Relaxed point defects in S3Pb2Na2 (R-3m)

Each is one defect in a periodic cell, named by the atoms that it adds and removes. Nearby atoms may have rearranged, and its site needn't be the most stable one. Unless it was free, the lattice is the bulk crystal's, which may come from another functional.

One Pb vacancy (Na18Pb17S27), relaxed in r2SCAN+rVV10:
62
Lattice="-2.1754 -6.2797 10.5217 -2.1754 1.2559 -21.0433 15.2275 6.2797 -10.5217" pbc="T T T"
Na 8.348 4.953 -25.519
S 10.618 3.829 -24.412
S 6.485 3.791 -23.976
Pb 4.308 2.549 -22.559
Pb 8.667 2.532 -22.61
S 1.996 1.245 -21.021
S 6.496 1.248 -20.98
S 13.021 4.99 -20.999
Pb 6.467 3.802 -19.279
Pb 10.867 3.877 -19.324
S 4.342 2.5 -17.637
S 8.728 2.497 -17.621
Na 2.124 1.23 -16.747
Na 10.921 1.23 -16.698
Na 6.538 1.273 -16.687
Na 12.982 5.19 -16.723
Na 2.371 -1.369 -14.912
Na 4.304 2.49 -14.76
Na -2.273 -1.339 -14.73
Na 8.704 2.51 -14.717
S 0.075 -2.431 -13.86
S 2.143 1.151 -13.86
S 12.869 5.217 -13.891
S 6.486 1.178 -13.844
S 10.92 1.231 -13.837
Pb -0.036 0.021 -12.183
Pb 8.586 -0.034 -12.155
Pb 10.849 3.885 -12.155
Pb -2.194 -3.778 -12.06
Pb 4.298 0.018 -12.037
S 6.518 -1.226 -10.458
S 8.666 2.532 -10.523
S 13.066 2.556 -10.478
S 2.169 -1.252 -10.427
Na 10.791 1.306 -8.875
Pb -0.1 -2.42 -8.788
Pb 2.046 1.297 -8.788
Pb 6.673 1.319 -8.764
Pb 12.953 4.978 -8.802
S 8.616 -0.003 -7.279
S 10.837 3.843 -7.279
S 0.016 -0.009 -7.169
S -2.187 -3.63 -7.077
S 4.356 0.013 -7.116
Na 2.171 -1.254 -6.159
Na 6.517 -1.275 -6.165
Na 12.873 2.489 -6.202
Na 8.586 0.341 -4.476
Na -2.152 -3.642 -4.208
Na -0.019 0.011 -4.215
Na 4.346 0.052 -4.238
S 2.168 -1.252 -3.339
S 6.573 -1.182 -3.323
Pb 4.298 -2.482 -1.609
Pb 0 -2.49 -1.539
S 2.096 -3.607 0.022
S 0.088 -0.051 0.018
Pb 2.158 -1.246 1.665
Pb 6.545 -1.415 1.758
S -0.125 -2.571 3.444
S 4.455 -2.572 3.37
Na 2.173 -3.711 4.296
